Relaxed point defects in GaAsO4 (Pna21)

Each is one defect in a periodic cell, named by the atoms that it adds and removes. Nearby atoms may have rearranged, and its site needn't be the most stable one. Unless it was free, the lattice is the bulk crystal's, which may come from another functional.

One O vacancy (As16Ga16O63), relaxed in r2SCAN:
95
Lattice="0 -7.8375 -10.1745 0 0 -20.3489 10.211 15.675 10.1745" pbc="T T T"
O 0.562 -6.258 -24.599
O 1.691 -3.005 -22.197
As 1.075 -1.52 -21.714
O 1.375 -1.346 -20.063
O 6.479 5.163 -20.003
O 0.578 -6.247 -19.481
O 3.397 0.761 -19.379
O 5.613 2.288 -19.401
As 3.966 2.316 -19.055
Ga 6.864 3.615 -19.109
Ga 1.749 0.086 -18.989
O 3.651 2.606 -17.423
O 1.694 -2.953 -17.251
O 6.872 4.074 -17.338
O 6.802 6.889 -17.093
As 1.198 -1.344 -16.98
O 4.531 5.489 -16.935
Ga 3.287 4.186 -16.57
As 6.177 5.42 -16.591
Ga 8.414 7.576 -16.585
O 1.629 -1.123 -15.339
O 6.498 5.244 -14.943
O 3.342 3.791 -14.784
O 8.416 8.016 -14.804
O 3.44 0.991 -14.583
O 8.509 10.833 -14.535
O 0.567 -6.264 -14.351
O 5.698 2.38 -14.365
Ga 1.821 0.254 -14.183
As 9.131 9.351 -14.056
As 4.05 2.45 -14.038
Ga 6.928 3.708 -14.048
O 1.825 -0.282 -12.436
O 3.73 2.624 -12.391
O 8.854 9.148 -12.403
O 6.918 4.143 -12.271
O 1.673 -3.055 -11.995
O 6.798 6.942 -11.985
O 4.546 5.507 -11.812
As 1.101 -1.535 -11.574
Ga 3.313 4.172 -11.509
As 6.197 5.454 -11.492
Ga 8.435 7.596 -11.527
O 1.447 -1.272 -9.944
O 6.537 5.243 -9.852
O 3.329 3.737 -9.734
O 8.459 8.004 -9.741
O 3.444 0.939 -9.452
O 8.479 10.801 -9.469
O 5.702 2.369 -9.293
O 0.595 -6.335 -9.029
Ga 1.815 0.257 -9.01
As 4.052 2.424 -8.956
Ga 6.942 3.692 -8.967
As 9.142 9.342 -8.972
O 3.739 2.638 -7.313
O 8.826 9.149 -7.326
O 1.777 -0.206 -7.238
O 6.91 4.151 -7.195
O 1.668 -3 -6.912
O 6.771 6.951 -6.905
O 9.703 14.205 -6.853
O 4.523 5.513 -6.754
Ga 3.253 4.198 -6.465
As 1.059 -1.507 -6.442
As 6.171 5.457 -6.424
Ga 8.398 7.612 -6.43
O 1.388 -1.296 -4.8
O 6.498 5.252 -4.779
O 3.257 3.732 -4.688
O 8.41 8.053 -4.654
O 3.41 0.925 -4.422
O 5.651 2.383 -4.262
O 8.544 10.856 -4.348
Ga 1.805 0.242 -3.902
As 4.001 2.419 -3.933
Ga 6.89 3.695 -3.9
As 9.127 9.36 -3.864
O 3.698 2.583 -2.279
O 8.782 9.144 -2.224
O 1.811 -0.207 -2.125
O 6.875 4.11 -2.114
O 6.762 6.9 -1.749
O 9.656 14.1 -1.699
O 4.503 5.44 -1.582
Ga 3.283 4.083 -1.325
As 6.161 5.4 -1.293
Ga 8.398 7.592 -1.333
O 3.2 3.539 0.425
O 8.477 8.025 0.446
O 8.569 10.831 0.737
As 9.119 9.341 1.282
O 8.667 9.176 2.895
O 9.619 14.11 3.419
O 9.637 14.115 8.472
